Relaxed point defects in Se12In6Tl3AgLi2 (Cm)

Each is one defect in a periodic cell, named by the atoms that it adds and removes. Nearby atoms may have rearranged, and its site needn't be the most stable one. Unless it was free, the lattice is the bulk crystal's, which may come from another functional.

One In vacancy (Ag3In17Li6Se36Tl9), relaxed in r2SCAN+rVV10:
71
Lattice="10.3564 -5.9796 -0.0005 10.3564 5.9796 -0.0005 18.411 0 14.6852" pbc="T T T"
Se 11.496 -3.984 0.105
Se 11.496 3.984 0.105
Se 8.044 -1.988 0.159
Se 14.959 -1.985 0.178
Se 4.615 0 0.182
Se 11.493 0 0.244
Se 18.364 0 0.233
Se 8.044 1.988 0.159
Se 14.959 1.985 0.178
In 9.219 -3.964 1.601
In 5.761 -2.013 1.641
In 12.659 -2.038 1.616
In 2.274 0 1.561
In 5.761 2.013 1.641
In 12.659 2.038 1.616
In 9.219 3.964 1.601
In 9.156 0 1.662
In 16.057 0 1.667
Se 13.795 -4.013 3.235
Se 20.717 0 3.212
Se 13.795 4.013 3.235
Se 10.34 -2.01 3.253
Se 17.276 -2.002 3.274
Se 6.885 0 3.268
Se 13.783 0 3.272
Se 10.34 2.01 3.253
Se 17.276 2.002 3.274
Tl 14.949 -2.016 5.367
Tl 21.853 -1.961 5.448
Tl 11.479 0 5.409
Tl 18.448 0 5.439
Tl 14.949 2.016 5.367
Tl 21.853 1.961 5.448
Tl 18.425 -3.939 5.546
Tl 18.425 3.939 5.546
Tl 25.251 0 5.584
Se 23.022 -3.996 7.708
Se 19.553 -2.018 7.659
Se 26.46 -1.994 7.742
Se 16.095 0 7.685
Se 23.032 0 7.715
Se 19.553 2.018 7.659
Se 26.46 1.994 7.742
Se 23.022 3.996 7.708
Se 29.903 0 7.753
In 20.719 -3.901 9.224
In 17.327 -1.943 9.205
In 13.818 0 9.232
In 17.327 1.943 9.205
In 20.719 3.901 9.224
In 24.082 -1.959 9.261
In 27.598 0 9.266
In 24.082 1.959 9.261
Se 25.357 -3.981 10.805
Se 32.196 0 10.802
Se 25.357 3.981 10.805
Se 28.777 -1.991 10.876
Se 18.353 0 10.858
Se 25.331 0 10.896
Se 28.777 1.991 10.876
Se 21.965 -2.168 10.967
Se 21.965 2.168 10.967
Li 19.652 -1.891 12.156
Li 19.652 1.891 12.156
Li 23.053 -4.045 12.273
Li 26.468 -2.013 12.262
Ag 22.723 0 12.311
Li 26.468 2.013 12.262
Li 23.053 4.045 12.273
Ag 16.258 0 12.39
Ag 29.938 0 12.383
